Relaxed structures: P63mc ZnO(10-10) on Pmn21 Cu2CdGeS4(110)

4 cells of ZnO(10-10) on 1 of Cu2CdGeS4(110), with [1-210] along [001]; the film is strained by −2.9% and −3.3% in the plane and +3.7% along its normal. The learned potential PET-MAD placed the film on the substrate, for up to three pairs of terminations. DFT then relaxed up to 6 Å on each side of the interface, with the rest of the substrate held and the rest of the film rigid, and the same atoms of each slab alone.

The interface (10 Cd, 20 Cu, 10 Ge, 64 O, 40 S and 64 Zn atoms), relaxed in r2SCAN+rVV10:
208
Lattice="6.2783 0 0 0 10.0559 0 0 0 60.48" pbc="T T F"
S 3.681 6.527 6.745
S 0.933 9.046 7.246
Cd 6.039 6.879 7.388
Cu 3.032 8.419 7.731
S 3.924 3.092 7.905
Ge 3.186 5.097 8.404
S 0.922 4.998 8.523
Cu 5.995 3.115 8.597
S 4.125 9.801 9.06
Ge 0.086 9.658 9.211
S 0.978 1.604 9.582
Cu 3.282 1.81 9.648
S 4.011 5.828 10.391
Cu 0.019 6.036 10.364
S 0.642 8.197 10.835
Cd 3.191 8.198 10.831
Cd 0.041 2.449 11.789
S 3.792 2.433 11.773
Cu 3.161 4.595 12.143
S 0.893 4.804 12.14
Cu 0.022 8.986 12.894
S 4.032 9.016 13.1
Ge 3.202 1.016 13.41
S 0.962 0.902 13.545
S 4.102 5.558 13.984
Ge 0.063 5.443 14.118
S 0.893 7.5 14.428
Cu 3.161 7.53 14.635
S 4.032 1.656 15.389
Cu 0.022 1.865 15.386
S 0.645 4.041 15.77
Cd 3.186 4.028 15.785
Cd 0.047 8.275 16.705
S 3.785 8.262 16.72
Cu 3.161 0.382 17.105
S 0.893 0.591 17.101
Cu 0.022 4.773 17.855
S 4.032 4.803 18.062
Ge 3.202 6.859 18.372
S 0.962 6.745 18.506
S 4.102 1.344 18.945
Ge 0.063 1.23 19.08
S 0.893 3.286 19.39
Cu 3.161 3.317 19.596
Cu 0.022 7.707 20.347
S 4.032 7.498 20.351
S 0.645 9.883 20.732
Cd 3.186 9.87 20.747
S 3.785 4.049 21.682
Cd 0.047 4.061 21.667
Cu 3.161 6.225 22.066
S 0.893 6.434 22.063
Cu 0.022 0.559 22.817
S 4.032 0.59 23.023
Ge 3.202 2.646 23.334
S 0.962 2.532 23.468
S 4.102 7.187 23.907
Ge 0.063 7.073 24.041
S 0.893 9.129 24.351
Cu 3.161 9.159 24.558
S 4.032 3.285 25.312
Cu 0.022 3.494 25.309
Cd 3.122 5.613 25.595
S 0.615 5.694 25.711
Cd 0.056 9.847 26.666
S 3.783 9.872 26.672
S 0.888 2.197 26.97
Cu 3.169 2.037 27.065
S 4.063 6.329 27.827
Cu 0.062 6.51 27.782
Ge 3.202 8.337 28.216
S 0.983 8.459 28.614
Ge 0.104 3.069 28.873
S 4.1 2.886 28.985
Cu 2.961 4.772 28.976
S 0.819 5.064 29.349
S 4.246 8.762 30.151
Cd 3.265 1.041 30.494
S 0.747 1.752 30.537
Cu 0.145 9.542 30.451
O 3.384 4.898 32.336
Zn 3.407 8.254 32.349
Zn 0.303 3.207 32.372
O 3.342 0.166 32.519
O 0.242 5.09 32.516
O 0.24 9.736 32.477
Zn 0.251 7.825 32.667
Zn 3.397 3.1 32.774
Zn 5.025 0.485 33.425
O 5.066 2.442 33.418
Zn 1.891 5.496 33.361
Zn 4.877 5.497 33.366
O 1.964 7.487 33.384
O 4.838 7.482 33.43
Zn 1.699 0.499 33.476
O 1.762 2.454 33.508
Zn 4.993 3.016 35.312
O 1.831 5.003 35.3
O 4.95 4.968 35.296
Zn 1.848 8.007 35.298
Zn 4.943 8.031 35.316
O 1.81 9.966 35.328
O 4.959 9.992 35.304
Zn 1.809 3.05 35.366
Zn 0.244 0.473 36.334
Zn 3.385 0.492 36.319
O 3.407 2.456 36.325
Zn 0.244 5.517 36.308
Zn 3.399 5.509 36.328
O 0.256 7.488 36.312
O 3.394 7.476 36.346
O 0.252 2.437 36.351
Zn 0.251 2.999 38.204
Zn 3.39 2.999 38.204
O 0.251 4.968 38.196
O 3.39 4.968 38.196
Zn 0.251 8.027 38.204
Zn 3.39 8.027 38.204
O 0.251 9.996 38.196
O 3.39 9.996 38.196
Zn 1.821 0.485 39.225
Zn 4.96 0.485 39.225
O 1.821 2.455 39.234
O 4.96 2.455 39.234
Zn 1.821 5.513 39.225
Zn 4.96 5.513 39.225
O 1.821 7.483 39.234
O 4.96 7.483 39.234
Zn 1.82 2.999 41.106
Zn 4.96 2.999 41.106
O 1.821 4.968 41.098
O 4.96 4.968 41.098
Zn 1.82 8.027 41.106
Zn 4.96 8.027 41.106
O 1.821 9.996 41.098
O 4.96 9.996 41.098
Zn 0.251 0.485 42.127
Zn 3.39 0.485 42.127
O 0.251 2.455 42.135
O 3.39 2.455 42.135
Zn 0.251 5.513 42.127
Zn 3.39 5.513 42.127
O 0.251 7.483 42.135
O 3.39 7.483 42.135
Zn 0.251 2.999 44.007
Zn 3.39 2.999 44.007
O 0.251 4.968 43.999
O 3.39 4.968 43.999
Zn 0.251 8.027 44.007
Zn 3.39 8.027 44.007
O 0.251 9.996 43.999
O 3.39 9.996 43.999
Zn 1.821 0.485 45.029
Zn 4.96 0.485 45.029
O 1.821 2.455 45.037
O 4.96 2.455 45.037
Zn 1.821 5.513 45.029
Zn 4.96 5.513 45.029
O 1.821 7.483 45.037
O 4.96 7.483 45.037
Zn 1.82 2.999 46.909
Zn 4.96 2.999 46.909
O 1.821 4.968 46.901
O 4.96 4.968 46.901
Zn 1.82 8.027 46.909
Zn 4.96 8.027 46.909
O 1.821 9.996 46.901
O 4.96 9.996 46.901
Zn 0.251 0.485 47.931
Zn 3.39 0.485 47.931
O 0.251 2.455 47.939
O 3.39 2.455 47.939
Zn 0.251 5.513 47.931
Zn 3.39 5.513 47.931
O 0.251 7.483 47.939
O 3.39 7.483 47.939
Zn 0.251 2.984 49.826
Zn 3.39 2.984 49.826
O 0.251 4.954 49.787
O 3.39 4.954 49.787
Zn 0.251 8.012 49.826
Zn 3.39 8.012 49.826
O 0.251 9.982 49.787
O 3.39 9.982 49.787
Zn 1.82 0.502 50.771
Zn 4.959 0.502 50.771
Zn 1.82 5.53 50.771
Zn 4.959 5.53 50.771
O 1.821 2.456 50.855
O 4.96 2.456 50.855
O 1.821 7.484 50.855
O 4.96 7.484 50.855
O 1.818 4.954 52.661
O 4.957 4.954 52.661
O 1.818 9.982 52.661
O 4.957 9.982 52.661
Zn 1.819 3.01 52.801
Zn 4.958 3.01 52.801
Zn 1.819 8.038 52.801
Zn 4.958 8.038 52.801
Zn 0.248 0.688 53.412
Zn 3.388 0.688 53.412
Zn 0.248 5.716 53.412
Zn 3.388 5.716 53.412
O 0.249 2.493 53.747
O 3.388 2.493 53.747
O 0.249 7.521 53.747
O 3.388 7.521 53.747

The strained slab of P63mc ZnO(10-10) alone (64 O and 64 Zn atoms), relaxed in r2SCAN+rVV10:
128
Lattice="6.2783 0 0 0 10.0559 0 0 0 34.56" pbc="T T F"
O 0.246 4.995 6.602
O 3.385 4.989 6.6
O 0.244 10.017 6.601
O 3.385 10.023 6.601
Zn 0.244 3.19 6.935
Zn 3.384 3.184 6.935
Zn 0.244 8.212 6.935
Zn 3.383 8.218 6.935
Zn 1.813 0.481 7.548
Zn 4.956 0.481 7.548
Zn 1.817 5.509 7.548
Zn 4.953 5.509 7.548
O 1.813 2.426 7.688
O 4.955 2.426 7.687
O 1.816 7.454 7.688
O 4.952 7.455 7.688
O 1.817 4.956 9.492
O 4.956 4.956 9.491
O 1.817 9.984 9.492
O 4.956 9.984 9.492
Zn 1.815 3.004 9.577
Zn 4.955 3.003 9.576
Zn 1.815 8.031 9.577
Zn 4.954 8.031 9.577
Zn 0.247 0.456 10.522
Zn 3.386 0.456 10.521
Zn 0.247 5.484 10.521
Zn 3.386 5.484 10.521
O 0.246 2.427 10.561
O 3.385 2.427 10.561
O 0.246 7.454 10.561
O 3.385 7.454 10.561
Zn 0.247 2.986 12.417
Zn 3.386 2.986 12.417
O 0.247 4.955 12.409
O 3.386 4.955 12.409
Zn 0.247 8.014 12.417
Zn 3.386 8.014 12.417
O 0.247 9.983 12.409
O 3.386 9.983 12.409
Zn 1.816 0.473 13.438
Zn 4.955 0.473 13.438
O 1.816 2.442 13.446
O 4.955 2.442 13.446
Zn 1.816 5.501 13.438
Zn 4.955 5.501 13.438
O 1.816 7.47 13.446
O 4.955 7.47 13.446
Zn 1.816 2.986 15.318
Zn 4.955 2.986 15.318
O 1.817 4.955 15.31
O 4.956 4.955 15.31
Zn 1.816 8.014 15.318
Zn 4.955 8.014 15.318
O 1.817 9.983 15.31
O 4.956 9.983 15.31
Zn 0.247 0.473 16.34
Zn 3.386 0.473 16.34
O 0.247 2.442 16.348
O 3.386 2.442 16.348
Zn 0.247 5.501 16.34
Zn 3.386 5.501 16.34
O 0.247 7.47 16.348
O 3.386 7.47 16.348
Zn 0.247 2.986 18.22
Zn 3.386 2.986 18.22
O 0.247 4.955 18.212
O 3.386 4.955 18.212
Zn 0.247 8.014 18.22
Zn 3.386 8.014 18.22
O 0.247 9.983 18.212
O 3.386 9.983 18.212
Zn 1.816 0.473 19.242
Zn 4.955 0.473 19.242
O 1.816 2.442 19.25
O 4.955 2.442 19.25
Zn 1.816 5.501 19.242
Zn 4.955 5.501 19.242
O 1.816 7.47 19.25
O 4.955 7.47 19.25
Zn 1.816 2.986 21.122
Zn 4.955 2.986 21.122
O 1.817 4.955 21.114
O 4.956 4.955 21.114
Zn 1.816 8.014 21.122
Zn 4.955 8.014 21.122
O 1.817 9.983 21.114
O 4.956 9.983 21.114
Zn 0.247 0.473 22.143
Zn 3.386 0.473 22.143
Zn 0.247 5.501 22.143
Zn 3.386 5.501 22.143
O 0.247 2.442 22.152
O 3.386 2.442 22.152
O 0.247 7.47 22.152
O 3.386 7.47 22.152
Zn 0.247 2.971 24.039
Zn 3.386 2.971 24.039
O 0.247 4.941 24
O 3.386 4.941 24
Zn 0.247 7.999 24.039
Zn 3.386 7.999 24.039
O 0.247 9.969 24
O 3.386 9.969 24
Zn 1.816 0.489 24.984
Zn 4.955 0.489 24.984
Zn 1.816 5.517 24.984
Zn 4.955 5.517 24.984
O 1.816 2.443 25.067
O 4.955 2.443 25.067
O 1.816 7.471 25.067
O 4.955 7.471 25.067
O 1.814 4.941 26.873
O 4.953 4.941 26.873
O 1.814 9.969 26.873
O 4.953 9.969 26.873
Zn 1.815 2.997 27.013
Zn 4.954 2.997 27.013
Zn 1.815 8.025 27.013
Zn 4.954 8.025 27.013
Zn 0.244 0.675 27.625
Zn 3.383 0.675 27.625
Zn 0.244 5.703 27.625
Zn 3.383 5.703 27.625
O 0.245 2.48 27.96
O 3.384 2.48 27.96
O 0.245 7.508 27.96
O 3.384 7.508 27.96
